Relaxed crystal structures

CaTm2S4 (Pnma), relaxed in r2SCAN:
{"group": "Pnma", "cell": {"a": 12.816, "b": 3.844, "c": 12.989}, "sites": [["Ca", "4c", 0.1308, 0.25, 0.0833], ["Tm", "4c", 0.3529, 0.25, 0.2977], ["Tm", "4c", 0.393, 0.25, 0.9172], ["S", "4c", 0.0308, 0.25, 0.8815], ["S", "4c", 0.242, 0.25, 0.4736], ["S", "4c", 0.2827, 0.25, 0.7385], ["S", "4c", 0.4662, 0.25, 0.118]]}

CaSc2S4 (Pnma), relaxed in r2SCAN:
{"group": "Pnma", "cell": {"a": 11.542, "b": 3.735, "c": 13.488}, "sites": [["Ca", "4c", 0.76, 0.25, 0.6669], ["Sc", "4c", 0.4143, 0.25, 0.0967], ["Sc", "4c", 0.4427, 0.25, 0.6122], ["S", "4c", 0.2019, 0.25, 0.169], ["S", "4c", 0.1253, 0.25, 0.4669], ["S", "4c", 0.5334, 0.25, 0.785], ["S", "4c", 0.4084, 0.25, 0.4253]]}

SrSc2S4 (P2/m), relaxed in r2SCAN:
{"group": "P2/m", "cell": {"a": 6.39, "b": 3.829, "c": 7.202, "beta": 107}, "sites": [["Sr", "1f", 0, 0.5, 0.5], ["Sc", "1a", 0, 0, 0], ["Sc", "1e", 0.5, 0.5, 0], ["S", "2m", 0.7332, 0, 0.2117], ["S", "2n", 0.2345, 0.5, 0.2031]]}

SrSc2S4 (Pnma), relaxed in r2SCAN:
{"group": "Pnma", "cell": {"a": 11.69, "b": 3.793, "c": 13.708}, "sites": [["Sr", "4c", 0.7608, 0.25, 0.6661], ["Sc", "4c", 0.4189, 0.25, 0.0986], ["Sc", "4c", 0.4401, 0.25, 0.6097], ["S", "4c", 0.2036, 0.25, 0.1602], ["S", "4c", 0.1223, 0.25, 0.4732], ["S", "4c", 0.5278, 0.25, 0.7844], ["S", "4c", 0.4137, 0.25, 0.4252]]}

BeSc2S4 (P-3m1), relaxed in r2SCAN:
{"group": "P-3m1", "cell": {"a": 7.322, "c": 5.811}, "sites": [["Be", "2d", "1/3", "2/3", 0.3892], ["Sc", "1a", 0, 0, 0], ["Sc", "3e", 0.5, 0, 0], ["S", "6i", 0.1728, 0.8272, 0.2521], ["S", "2d", "1/3", "2/3", 0.7439]]}

MgSc2S4 (P-3m1), relaxed in r2SCAN:
{"group": "P-3m1", "cell": {"a": 7.452, "c": 6.496}, "sites": [["Mg", "2d", "1/3", "2/3", 0.4131], ["Sc", "1a", 0, 0, 0], ["Sc", "3e", 0.5, 0, 0], ["S", "6i", 0.1681, 0.8319, 0.2217], ["S", "2d", "1/3", "2/3", 0.7797]]}

SrLu2S4 (Pnma), relaxed in r2SCAN:
{"group": "Pnma", "cell": {"a": 11.924, "b": 3.907, "c": 14.094}, "sites": [["Sr", "4c", 0.7596, 0.25, 0.6639], ["Lu", "4c", 0.4175, 0.25, 0.0993], ["Lu", "4c", 0.4376, 0.25, 0.6106], ["S", "4c", 0.2048, 0.25, 0.1677], ["S", "4c", 0.126, 0.25, 0.4719], ["S", "4c", 0.5269, 0.25, 0.7841], ["S", "4c", 0.4122, 0.25, 0.4238]]}

CaSc2S4 (Pnma), relaxed in r2SCAN:
{"group": "Pnma", "cell": {"a": 12.415, "b": 3.715, "c": 12.683}, "sites": [["Ca", "4c", 0.1325, 0.25, 0.0875], ["Sc", "4c", 0.3485, 0.25, 0.3021], ["Sc", "4c", 0.3963, 0.25, 0.9205], ["S", "4c", 0.0362, 0.25, 0.8802], ["S", "4c", 0.2374, 0.25, 0.4733], ["S", "4c", 0.2842, 0.25, 0.7437], ["S", "4c", 0.466, 0.25, 0.1197]]}

CaSc2S4 (C2/m), relaxed in r2SCAN:
{"group": "I2/m", "cell": {"a": 12.898, "b": 3.794, "c": 13.24, "beta": 99.25}, "sites": [["Ca", "4i", 0.8894, 0, 0.2509], ["Sc", "2a", 0, 0, 0], ["Sc", "2d", 0.5, 0, 0], ["Sc", "4i", 0.2537, 0, 0.4894], ["S", "4i", 0.686, 0, 0.1191], ["S", "4i", 0.9338, 0, 0.6051], ["S", "4i", 0.1823, 0, 0.104], ["S", "4i", 0.4355, 0, 0.6116]]}

CaSc2S4 (P21/m), relaxed in r2SCAN:
{"group": "P2_1/m", "cell": {"a": 12.997, "b": 3.774, "c": 7.778, "beta": 122.9}, "sites": [["Ca", "2e", 0.144, 0.25, 0.5028], ["Sc", "2e", 0.1338, 0.25, 0.0051], ["Sc", "2e", 0.6141, 0.25, 0.9759], ["S", "2e", 0.8741, 0.25, 0.241], ["S", "2e", 0.6148, 0.75, 0.2103], ["S", "2e", 0.3552, 0.25, 0.2116], ["S", "2e", 0.1109, 0.75, 0.2137]]}
